Relaxed structures: P63mc GaN(0001)A on P-3m1 MgO2H2(0001)

4 cells of GaN(0001)A on 4 of MgO2H2(0001), with [1-210] along [11-20]; the film is strained by −2.0% and −2.0% in the plane and +1.0% along its normal. The learned potential PET-MAD placed the film on the substrate, for up to three pairs of terminations. DFT then relaxed up to 6 Å on each side of the interface, with the rest of the substrate held and the rest of the film rigid, and the same atoms of each slab alone.

The interface (36 Ga, 32 H, 16 Mg, 36 N and 32 O atoms), relaxed in r2SCAN+rVV10:
152
Lattice="6.2395 0 0 -3.1197 5.4035 0 0 0 56" pbc="T T F"
H 1.571 0.891 7.007
H 4.691 0.891 7.007
H 0.011 3.593 7.007
H 3.131 3.593 7.007
O 1.565 0.896 7.962
O 4.685 0.896 7.962
O 0.005 3.598 7.962
O 3.125 3.598 7.962
Mg -1.555 2.698 8.986
Mg 1.565 2.698 8.986
Mg -3.115 5.399 8.986
Mg 0.005 5.399 8.986
O 0.007 1.796 10.032
O 3.126 1.796 10.032
O -1.553 4.498 10.032
O 1.567 4.498 10.032
H 0.002 1.798 10.991
H 3.122 1.798 10.991
H -1.558 4.5 10.991
H 1.562 4.5 10.991
H 1.56 0.901 11.612
H 4.68 0.901 11.612
H 0 3.602 11.612
H 3.12 3.602 11.612
O 1.56 0.901 12.576
O 4.68 0.901 12.576
O 0 3.602 12.576
O 3.12 3.602 12.576
Mg 0 0 13.614
Mg 3.12 0 13.614
Mg -1.56 2.702 13.614
Mg 1.56 2.702 13.614
O 0 1.801 14.652
O 3.12 1.801 14.652
O -1.56 4.503 14.652
O 1.56 4.503 14.652
H 0 1.801 15.617
H 3.12 1.801 15.617
H -1.56 4.503 15.617
H 1.56 4.503 15.617
H 1.56 0.901 16.185
H 4.68 0.901 16.185
H 0 3.602 16.185
H 3.12 3.602 16.185
O 1.56 0.901 17.15
O 4.68 0.901 17.15
O 0 3.602 17.15
O 3.12 3.602 17.15
Mg 0 0 18.188
Mg 3.12 0 18.188
Mg -1.56 2.702 18.188
Mg 1.56 2.702 18.188
O 0 1.801 19.226
O 3.12 1.801 19.226
O -1.56 4.503 19.226
O 1.56 4.503 19.226
H 0.015 1.808 20.187
H 3.106 1.811 20.187
H -1.562 4.503 20.187
H 1.558 4.488 20.187
H 1.562 0.815 20.79
H -0.077 3.645 20.791
H 3.191 3.646 20.791
H 4.678 0.902 20.864
O 1.559 0.87 21.749
O -0.028 3.618 21.75
O 3.145 3.618 21.75
O 4.678 0.901 21.824
Mg 1.558 2.702 22.683
Mg 3.122 0.003 22.861
Mg 6.234 0.003 22.86
Mg 4.678 2.698 22.861
O 0.02 1.815 23.834
O 3.095 1.815 23.836
O 1.558 4.478 23.834
O -1.562 4.504 23.895
H 0.39 2.031 24.699
H 2.721 2.029 24.7
H 1.554 4.048 24.699
H -1.567 4.506 24.851
N 1.546 2.704 26.164
Ga 1.545 1.082 27.289
Ga 0.14 3.515 27.288
Ga 2.949 3.515 27.289
N -1.575 4.505 27.712
Ga 4.664 0.902 27.851
N -0.026 1.797 28.208
N 3.115 1.797 28.209
N 1.544 4.517 28.209
Ga -1.576 4.505 29.89
Ga -0.007 1.809 30.123
Ga 3.095 1.809 30.123
Ga 1.544 4.495 30.123
N 1.544 0.866 30.718
N -0.047 3.623 30.718
N 3.136 3.623 30.718
N 4.664 0.903 30.768
Ga 1.544 0.903 32.678
Ga 4.664 0.903 32.678
Ga -0.016 3.605 32.678
Ga 3.104 3.605 32.678
N -0.016 1.803 33.35
N 3.104 1.803 33.35
N -1.576 4.505 33.35
N 1.544 4.505 33.35
Ga -0.016 1.804 35.296
Ga 3.104 1.804 35.296
Ga -1.576 4.505 35.296
Ga 1.544 4.505 35.296
N 1.544 0.903 35.968
N 4.664 0.903 35.968
N -0.016 3.605 35.968
N 3.104 3.605 35.968
Ga 1.544 0.903 37.913
Ga 4.664 0.903 37.913
Ga -0.016 3.605 37.913
Ga 3.104 3.605 37.913
N -0.016 1.803 38.585
N 3.104 1.803 38.585
N -1.576 4.505 38.585
N 1.544 4.505 38.585
Ga -0.016 1.804 40.531
Ga 3.104 1.804 40.531
Ga -1.576 4.505 40.531
Ga 1.544 4.505 40.531
N 1.544 0.903 41.203
N 4.664 0.903 41.203
N -0.016 3.605 41.203
N 3.104 3.605 41.203
Ga 1.544 0.903 43.149
Ga 4.664 0.903 43.149
Ga -0.016 3.605 43.149
Ga 3.104 3.605 43.149
N -0.016 1.803 43.821
N 3.104 1.803 43.821
N -1.576 4.505 43.821
N 1.544 4.505 43.821
Ga -0.015 1.804 45.764
Ga 3.104 1.827 45.765
Ga -1.595 4.495 45.766
Ga 1.564 4.495 45.765
N 1.535 0.909 46.429
N 4.674 0.91 46.428
N -0.015 3.594 46.427
N 3.104 3.606 46.408
Ga 1.738 0.793 48.362
Ga 4.477 0.795 48.363
Ga 3.104 3.606 48.423
Ga -0.012 3.826 48.361
N 3.106 1.835 49.007
N -1.6 4.489 49.005
N 1.573 4.492 49.008

The strained slab of P63mc GaN(0001)A alone (36 Ga and 36 N atoms), relaxed in r2SCAN+rVV10:
72
Lattice="6.2395 0 0 -3.1197 5.4035 0 0 0 36" pbc="T T F"
N 3.103 0.003 6.555
Ga 1.703 0.812 7.69
Ga 4.502 0.812 7.69
Ga -0.018 3.791 7.69
N -0.017 1.805 8.129
Ga 3.102 3.606 8.312
N 3.102 1.812 8.625
N -1.583 4.503 8.625
N 1.548 4.503 8.625
Ga -0.017 1.806 10.293
Ga 3.103 1.79 10.541
Ga -1.563 4.516 10.541
Ga 1.529 4.516 10.541
N 1.509 0.925 11.134
N 4.696 0.925 11.134
N -0.017 3.568 11.134
N 3.103 3.607 11.18
Ga 1.543 0.907 13.092
Ga 4.663 0.907 13.092
Ga -0.017 3.608 13.092
Ga 3.103 3.608 13.092
N -0.017 1.807 13.764
N 3.103 1.807 13.764
N -1.577 4.509 13.764
N 1.543 4.509 13.764
Ga -0.017 1.807 15.71
Ga 3.103 1.807 15.71
Ga -1.577 4.509 15.71
Ga 1.543 4.509 15.71
N 1.543 0.907 16.382
N 4.662 0.907 16.382
N -0.017 3.609 16.382
N 3.103 3.609 16.382
Ga 1.543 0.907 18.328
Ga 4.663 0.907 18.328
Ga -0.017 3.608 18.328
Ga 3.103 3.608 18.328
N -0.017 1.807 19
N 3.103 1.807 19
N -1.577 4.509 19
N 1.543 4.509 19
Ga -0.017 1.807 20.945
Ga 3.103 1.807 20.945
Ga -1.577 4.509 20.945
Ga 1.543 4.509 20.945
N 1.543 0.907 21.617
N 4.662 0.907 21.617
N -0.017 3.609 21.617
N 3.103 3.609 21.617
Ga 1.543 0.907 23.563
Ga 4.663 0.907 23.563
Ga -0.017 3.608 23.563
Ga 3.103 3.608 23.563
N -0.017 1.807 24.235
N 3.103 1.807 24.235
N -1.577 4.509 24.235
N 1.543 4.509 24.235
Ga -0.016 1.808 26.178
Ga 3.103 1.831 26.179
Ga -1.597 4.499 26.18
Ga 1.563 4.499 26.179
N 1.534 0.913 26.843
N 4.673 0.914 26.842
N -0.016 3.598 26.841
N 3.103 3.61 26.822
Ga 1.736 0.797 28.776
Ga 4.475 0.799 28.777
Ga 3.103 3.61 28.837
Ga -0.013 3.83 28.775
N 3.104 1.839 29.421
N -1.601 4.493 29.419
N 1.572 4.496 29.422

The interface (36 Ga, 32 H, 16 Mg, 36 N and 32 O atoms), relaxed in r2SCAN+rVV10:
152
Lattice="6.2395 0 0 -3.1197 5.4035 0 0 0 56" pbc="T T F"
H 1.571 0.891 6.825
H 4.691 0.891 6.825
H 0.011 3.593 6.825
H 3.131 3.593 6.825
O 1.565 0.896 7.78
O 4.685 0.896 7.78
O 0.005 3.598 7.78
O 3.125 3.598 7.78
Mg -1.555 2.698 8.803
Mg 1.565 2.698 8.803
Mg -3.115 5.399 8.803
Mg 0.005 5.399 8.803
O 0.007 1.796 9.85
O 3.126 1.796 9.85
O -1.553 4.498 9.85
O 1.567 4.498 9.85
H 0.002 1.798 10.809
H 3.122 1.798 10.809
H -1.558 4.5 10.809
H 1.562 4.5 10.809
H 1.56 0.901 11.43
H 4.68 0.901 11.43
H 0 3.602 11.43
H 3.12 3.602 11.43
O 1.56 0.901 12.394
O 4.68 0.901 12.394
O 0 3.602 12.394
O 3.12 3.602 12.394
Mg 0 0 13.432
Mg 3.12 0 13.432
Mg -1.56 2.702 13.432
Mg 1.56 2.702 13.432
O 0 1.801 14.47
O 3.12 1.801 14.47
O -1.56 4.503 14.47
O 1.56 4.503 14.47
H 0 1.801 15.435
H 3.12 1.801 15.435
H -1.56 4.503 15.435
H 1.56 4.503 15.435
H 1.56 0.901 16.003
H 4.68 0.901 16.003
H 0 3.602 16.003
H 3.12 3.602 16.003
O 1.56 0.901 16.968
O 4.68 0.901 16.968
O 0 3.602 16.968
O 3.12 3.602 16.968
Mg 0 0 18.006
Mg 3.12 0 18.006
Mg -1.56 2.702 18.006
Mg 1.56 2.702 18.006
O 0 1.801 19.044
O 3.12 1.801 19.044
O -1.56 4.503 19.044
O 1.56 4.503 19.044
H 0.009 1.792 20.004
H 3.101 1.796 20.004
H -1.564 4.517 20.004
H 1.561 4.5 20.005
H 1.563 0.892 20.578
H 4.665 0.971 20.634
H -0.071 3.569 20.634
H 3.191 3.557 20.689
O 1.565 0.89 21.54
O 4.674 0.917 21.593
O -0.024 3.587 21.593
O 3.142 3.583 21.649
Mg 0.003 0.015 22.603
Mg 1.542 2.68 22.602
Mg 0.003 5.394 22.562
Mg -1.541 2.683 22.749
O 1.637 4.45 23.648
O 0.069 1.754 23.661
O 3.152 1.683 23.756
O -1.448 4.521 23.758
H 1.15 4.731 24.438
H 2.491 1.802 24.481
H -1.883 5.034 24.482
H 0.056 1.759 24.652
Ga 3.921 1.392 25.98
Ga -0.818 3.992 25.978
Ga 2.403 4.001 26.031
N -0.708 2.195 26.319
N 2.303 2.202 26.343
N 0.782 4.937 26.331
N -2.328 4.987 26.343
Ga -0.746 2.216 28.263
Ga 2.306 2.214 28.274
Ga -2.338 4.977 28.274
Ga 0.775 4.94 28.377
N 0.778 1.336 28.998
N 3.901 1.346 28.957
N -0.789 4.03 28.958
N 2.345 4.033 28.957
Ga 0.779 1.335 30.914
Ga 3.899 1.335 30.914
Ga -0.781 4.037 30.914
Ga 2.339 4.037 30.914
N -0.781 2.236 31.586
N 2.339 2.236 31.586
N -2.341 4.937 31.586
N 0.779 4.937 31.586
Ga -0.781 2.236 33.532
Ga 2.339 2.236 33.532
Ga -2.341 4.938 33.532
Ga 0.779 4.938 33.532
N 0.779 1.335 34.204
N 3.899 1.335 34.204
N -0.781 4.037 34.204
N 2.339 4.037 34.204
Ga 0.779 1.335 36.15
Ga 3.899 1.335 36.15
Ga -0.781 4.037 36.15
Ga 2.339 4.037 36.15
N -0.781 2.236 36.822
N 2.339 2.236 36.822
N -2.341 4.937 36.822
N 0.779 4.937 36.822
Ga -0.781 2.236 38.767
Ga 2.339 2.236 38.767
Ga -2.341 4.938 38.767
Ga 0.779 4.938 38.767
N 0.779 1.335 39.439
N 3.899 1.335 39.439
N -0.781 4.037 39.439
N 2.339 4.037 39.439
Ga 0.779 1.335 41.385
Ga 3.899 1.335 41.385
Ga -0.781 4.037 41.385
Ga 2.339 4.037 41.385
N -0.781 2.236 42.057
N 2.339 2.236 42.057
N -2.341 4.937 42.057
N 0.779 4.937 42.057
Ga -0.784 2.234 44.032
Ga 2.344 2.235 44.032
Ga -2.34 4.938 44.01
Ga 0.78 4.942 44.032
N 0.78 1.328 44.64
N 3.899 1.336 44.646
N -0.787 4.041 44.642
N 2.347 4.042 44.642
Ga 0.78 1.36 46.639
Ga -0.758 4.022 46.642
Ga 2.319 4.024 46.644
Ga 3.899 1.333 46.703
N -0.78 2.233 47.146
N 2.339 2.234 47.145
N 0.78 4.935 47.147
N -2.338 4.937 47.258
Ga -2.324 4.97 49.189

The strained slab of P63mc GaN(0001)A alone (36 Ga and 36 N atoms), relaxed in r2SCAN+rVV10:
72
Lattice="6.2395 0 0 -3.1197 5.4035 0 0 0 38.4" pbc="T T F"
Ga 3.899 1.391 7.626
Ga -0.831 4.005 7.626
Ga 2.385 4.008 7.625
N -0.73 2.204 7.917
N 2.289 2.206 7.918
N 0.777 4.936 7.924
N -2.342 4.992 7.918
Ga -0.75 2.216 9.86
Ga 2.307 2.216 9.862
Ga -2.342 4.973 9.862
Ga 0.778 4.936 9.983
N 0.778 1.334 10.587
N 3.898 1.343 10.556
N -0.79 4.031 10.556
N 2.346 4.031 10.556
Ga 0.779 1.335 12.512
Ga 3.898 1.335 12.512
Ga -0.781 4.037 12.512
Ga 2.338 4.037 12.512
N -0.781 2.236 13.184
N 2.339 2.236 13.184
N -2.341 4.937 13.184
N 0.779 4.937 13.184
Ga -0.781 2.236 15.13
Ga 2.338 2.236 15.13
Ga -2.341 4.937 15.13
Ga 0.779 4.937 15.13
N 0.779 1.335 15.802
N 3.898 1.335 15.802
N -0.781 4.037 15.802
N 2.338 4.037 15.802
Ga 0.779 1.335 17.747
Ga 3.898 1.335 17.747
Ga -0.781 4.037 17.747
Ga 2.338 4.037 17.747
N -0.781 2.236 18.419
N 2.339 2.236 18.419
N -2.341 4.937 18.419
N 0.779 4.937 18.419
Ga -0.781 2.236 20.365
Ga 2.338 2.236 20.365
Ga -2.341 4.937 20.365
Ga 0.779 4.937 20.365
N 0.779 1.335 21.037
N 3.898 1.335 21.037
N -0.781 4.037 21.037
N 2.338 4.037 21.037
Ga 0.779 1.335 22.983
Ga 3.898 1.335 22.983
Ga -0.781 4.037 22.983
Ga 2.338 4.037 22.983
N -0.781 2.236 23.655
N 2.339 2.236 23.655
N -2.341 4.937 23.655
N 0.779 4.937 23.655
Ga -0.785 2.234 25.63
Ga 2.343 2.235 25.63
Ga -2.34 4.938 25.608
Ga 0.78 4.942 25.63
N 0.78 1.328 26.238
N 3.899 1.335 26.244
N -0.788 4.041 26.24
N 2.347 4.042 26.24
Ga 0.779 1.36 28.237
Ga -0.758 4.022 28.24
Ga 2.318 4.024 28.242
Ga 3.898 1.332 28.301
N -0.781 2.233 28.744
N 2.338 2.234 28.743
N 0.78 4.935 28.745
N -2.338 4.937 28.856
Ga -2.325 4.97 30.787
